Relaxed structures from a DFT study of these cases:
- MoO2Cl2 adsorbed on a full inhibitor layer of pivalic acid (bound by tBuCOOH → C5H9O* + O* + ½ H2; 2.6 per nm²) on bare Mo(110)
- the reaction [O]* + MoO2Cl2 → Cl* + [O]MoO2Cl* at a full inhibitor layer of pivalic acid (bound by tBuCOOH → C5H9O* + O* + ½ H2; 2.6 per nm²) on bare Mo(110)
- the reaction MoO2Cl2 → MoOCl2* + O* at a full inhibitor layer of pivalic acid (bound by tBuCOOH → C5H9O* + O* + ½ H2; 2.6 per nm²) on bare Mo(110)
- the reaction MoO2Cl2 → MoO2Cl2* (between the inhibitors) at a full inhibitor layer of pivalic acid (bound by tBuCOOH → C5H9O* + O* + ½ H2; 2.6 per nm²) on bare Mo(110)
- the reaction MoO2Cl2 → MoO2Cl* + Cl* at a full inhibitor layer of pivalic acid (bound by tBuCOOH → C5H9O* + O* + ½ H2; 2.6 per nm²) on bare Mo(110)
- MoO2Cl2 adsorbed on a full inhibitor layer of pivalic acid (bound by tBuCOOH → C5H9O* + O* + ½ H2; 2.6 per nm²), less one molecule per cell, on bare Mo(110)
- the reaction MoO2Cl2 → MoO2Cl* + Cl* at a full inhibitor layer of pivalic acid (bound by tBuCOOH → C5H9O* + O* + ½ H2; 2.6 per nm²), less one molecule per cell, on bare Mo(110)

They can include metastable forms and reference structures, such as a clean host or a free molecule. Learned potentials proposed many of the starting structures, and made any amorphous part.

A slab (C15Cl2H27Mo89O8), relaxed in r2SCAN+rVV10 with the first 44 atoms held:
141
Lattice="12.9631 0 0 -6.1003 11.8623 0 0 0 25" pbc="T T F"
Mo 6.482 0 6
Mo 9.15 0.539 6
Mo 11.819 1.078 6
Mo 1.525 1.618 6
Mo 4.194 2.157 6
Mo 6.863 2.696 6
Mo 9.532 3.235 6
Mo -0.762 3.774 6
Mo 1.906 4.314 6
Mo 4.575 4.853 6
Mo 7.244 5.392 6
Mo -3.05 5.931 6
Mo -0.381 6.47 6
Mo 2.288 7.01 6
Mo 4.957 7.549 6
Mo 7.625 8.088 6
Mo -2.669 8.627 6
Mo 0 9.166 6
Mo 2.669 9.706 6
Mo 5.338 10.245 6
Mo -4.957 10.784 6
Mo -2.288 11.323 6
Mo 0 0 8.223
Mo 2.669 0.539 8.223
Mo 5.338 1.078 8.223
Mo 8.007 1.618 8.223
Mo 10.676 2.157 8.223
Mo 0.381 2.696 8.223
Mo 3.05 3.235 8.223
Mo 5.719 3.774 8.223
Mo 8.388 4.314 8.223
Mo -1.906 4.853 8.223
Mo 0.763 5.392 8.223
Mo 3.431 5.931 8.223
Mo 6.1 6.47 8.223
Mo 8.769 7.01 8.223
Mo -1.525 7.549 8.223
Mo 1.144 8.088 8.223
Mo 3.813 8.627 8.223
Mo 6.482 9.166 8.223
Mo -3.813 9.706 8.223
Mo -1.144 10.245 8.223
Mo 1.525 10.784 8.223
Mo 4.194 11.323 8.223
Mo -0.774 3.769 10.436
Mo 4.601 4.871 10.439
Mo 7.232 5.415 10.412
Mo 0.012 9.167 10.418
Mo 5.352 10.251 10.444
Mo -2.286 11.306 10.428
Mo 6.496 0.015 10.472
Mo 9.177 0.555 10.495
Mo 11.832 1.071 10.487
Mo 1.524 1.627 10.471
Mo 4.2 2.162 10.471
Mo 6.87 2.707 10.451
Mo 9.54 3.251 10.458
Mo 1.917 4.321 10.47
Mo -3.05 5.951 10.481
Mo -0.373 6.451 10.459
Mo 2.305 7.022 10.481
Mo 4.954 7.563 10.49
Mo 7.635 8.11 10.466
Mo -2.662 8.636 10.479
Mo 2.664 9.729 10.476
Mo -4.952 10.803 10.461
Mo 8.388 4.35 12.54
Mo 2.721 0.528 12.649
Mo 5.287 1.03 12.566
Mo 0.428 2.757 12.649
Mo 3.077 3.294 12.623
Mo 0.736 5.388 12.586
Mo 6.14 6.484 12.639
Mo -1.431 7.642 12.595
Mo 3.935 8.744 12.648
Mo 6.53 9.217 12.641
Mo -1.121 10.279 12.644
Mo 1.502 10.709 12.584
Mo 6.863 11.824 12.567
Mo 10.725 2.225 12.679
Mo 5.801 3.768 12.656
Mo -1.805 4.843 12.728
Mo 3.448 5.891 12.671
Mo 8.78 7.01 12.676
Mo 1.179 8.09 12.657
Mo -3.742 9.696 12.664
Mo 4.172 11.349 12.711
Mo 8.046 1.673 12.767
O 8.661 0.022 13.836
O 6.344 2.166 13.81
O 1.864 6.55 13.808
O 1.08 1.219 14.022
O 9.328 5.427 13.954
O 4.574 7.083 14.044
O -3.018 8.146 14.111
C 2.147 2.144 14.192
C 5.483 8.143 14.215
C -2.014 9.115 14.24
Mo 9.478 3.579 14.865
Cl 10.938 1.642 15.101
Cl -1.311 4.77 15.224
H 3.784 4.068 15.268
H 7.475 9.599 15.342
H 0.33 10.235 15.367
H -1.013 11.385 15.388
H 4.641 2.522 15.467
H -0.011 7.796 15.613
H 5.997 10.555 15.565
C 2.464 2.375 15.671
C 5.695 8.403 15.703
C -1.603 9.294 15.703
C 3.794 3.115 15.817
H 7.413 7.07 15.84
C -0.631 10.466 15.841
H 3.306 0.397 15.869
O 8.174 3.237 15.877
H 1.324 4.209 15.894
H 3.79 9.43 15.929
C 6.533 9.662 15.899
H 5.862 6.27 16.146
H -3.483 10.312 16.145
H 0.382 2.739 16.194
H -1.577 7.17 16.153
C -0.905 8.024 16.202
C 1.359 3.205 16.323
C 6.428 7.192 16.3
H 3.714 7.697 16.295
H 1.608 0.499 16.366
C 2.566 1.021 16.371
C 4.331 8.592 16.381
C -2.864 9.512 16.549
H -3.464 8.601 16.58
H 3.962 3.357 16.87
H -0.436 10.669 16.897
H 6.782 9.787 16.956
H -0.6 8.163 17.243
H 2.884 1.157 17.408
H 1.557 3.296 17.395
H 6.566 7.333 17.375
H 4.477 8.815 17.441
H -2.585 9.778 17.571

A slab (C15Cl2H27Mo89O8), relaxed in r2SCAN+rVV10 with the first 44 atoms held:
141
Lattice="12.9631 0 0 -6.1003 11.8623 0 0 0 25" pbc="T T F"
Mo 6.482 0 6
Mo 9.15 0.539 6
Mo 11.819 1.078 6
Mo 1.525 1.618 6
Mo 4.194 2.157 6
Mo 6.863 2.696 6
Mo 9.532 3.235 6
Mo -0.762 3.774 6
Mo 1.906 4.314 6
Mo 4.575 4.853 6
Mo 7.244 5.392 6
Mo -3.05 5.931 6
Mo -0.381 6.47 6
Mo 2.288 7.01 6
Mo 4.957 7.549 6
Mo 7.625 8.088 6
Mo -2.669 8.627 6
Mo 0 9.166 6
Mo 2.669 9.706 6
Mo 5.338 10.245 6
Mo -4.957 10.784 6
Mo -2.288 11.323 6
Mo 0 0 8.223
Mo 2.669 0.539 8.223
Mo 5.338 1.078 8.223
Mo 8.007 1.618 8.223
Mo 10.676 2.157 8.223
Mo 0.381 2.696 8.223
Mo 3.05 3.235 8.223
Mo 5.719 3.774 8.223
Mo 8.388 4.314 8.223
Mo -1.906 4.853 8.223
Mo 0.763 5.392 8.223
Mo 3.431 5.931 8.223
Mo 6.1 6.47 8.223
Mo 8.769 7.01 8.223
Mo -1.525 7.549 8.223
Mo 1.144 8.088 8.223
Mo 3.813 8.627 8.223
Mo 6.482 9.166 8.223
Mo -3.813 9.706 8.223
Mo -1.144 10.245 8.223
Mo 1.525 10.784 8.223
Mo 4.194 11.323 8.223
Mo -0.792 3.759 10.428
Mo 7.213 5.401 10.444
Mo -0.367 6.45 10.442
Mo 0.005 9.165 10.427
Mo 5.353 10.249 10.428
Mo -2.284 11.301 10.438
Mo 6.493 0.019 10.476
Mo 9.183 0.563 10.483
Mo 11.839 1.064 10.459
Mo 1.536 1.629 10.464
Mo 4.209 2.166 10.481
Mo 6.885 2.727 10.492
Mo 9.544 3.253 10.456
Mo 1.921 4.319 10.461
Mo 4.598 4.879 10.462
Mo 9.901 5.935 10.463
Mo 2.3 7.023 10.478
Mo 4.937 7.579 10.464
Mo 7.635 8.097 10.485
Mo -2.658 8.626 10.466
Mo 2.652 9.734 10.458
Mo -4.944 10.798 10.456
Mo 5.299 1.016 12.581
Mo 0.445 2.75 12.597
Mo 3.091 3.266 12.647
Mo 0.743 5.365 12.56
Mo 8.794 7.04 12.583
Mo -1.474 7.592 12.597
Mo 3.91 8.724 12.6
Mo 6.512 9.233 12.64
Mo 1.502 10.709 12.585
Mo 6.854 11.826 12.56
Mo 2.713 0.527 12.659
Mo 8.053 1.677 12.75
Mo 10.738 2.189 12.695
Mo 5.738 3.737 12.698
Mo 8.494 4.375 12.697
Mo -1.858 4.907 12.716
Mo 3.428 5.901 12.663
Mo 6.174 6.506 12.696
Mo 1.178 8.094 12.651
Mo -3.756 9.75 12.669
Mo -1.126 10.244 12.658
Mo 4.173 11.365 12.655
O 8.696 0.035 13.822
O 6.376 2.104 13.832
O 1.835 6.53 13.799
O 1.051 1.176 14.03
O 4.502 7.176 14.043
O -3.095 8.119 14.08
C 2.023 2.183 14.195
C 5.417 8.232 14.223
C -2.074 9.072 14.231
Cl 6.796 4.988 14.559
O 11.024 2.045 14.65
Mo 9.91 3.495 14.848
O -1.882 4.871 14.771
H 3.239 4.415 15.269
H 0.264 10.123 15.348
H 7.303 9.786 15.432
H 5.842 10.792 15.356
H 4.317 3.018 15.532
H 3.567 9.771 15.539
H -1.057 11.295 15.498
H 0.725 4.159 15.62
H -0.134 7.676 15.62
C 2.191 2.544 15.67
C 5.447 8.67 15.69
C -1.684 9.21 15.701
C 3.379 3.488 15.842
C 6.3 9.928 15.849
C -0.672 10.342 15.874
H 0.042 2.576 16.028
H -1.735 7.05 16.034
H 3.331 0.749 16.105
H 3.375 8.089 16.074
C 4.011 8.974 16.146
H -3.459 10.386 16.139
C 0.908 3.227 16.162
C -1.055 7.891 16.172
H 7.064 7.33 16.267
H 1.59 0.588 16.407
C 2.442 1.266 16.474
Cl 8.426 3.04 16.548
H 5.446 6.637 16.473
H -3.635 8.659 16.491
C -2.945 9.503 16.522
C 6.034 7.551 16.558
H 3.478 3.775 16.892
H 6.411 10.169 16.909
H -0.432 10.47 16.933
H 1.002 3.465 17.225
H -0.803 7.964 17.233
H 4.021 9.312 17.185
H 2.605 1.514 17.525
H 6.034 7.863 17.605
H -2.675 9.691 17.564
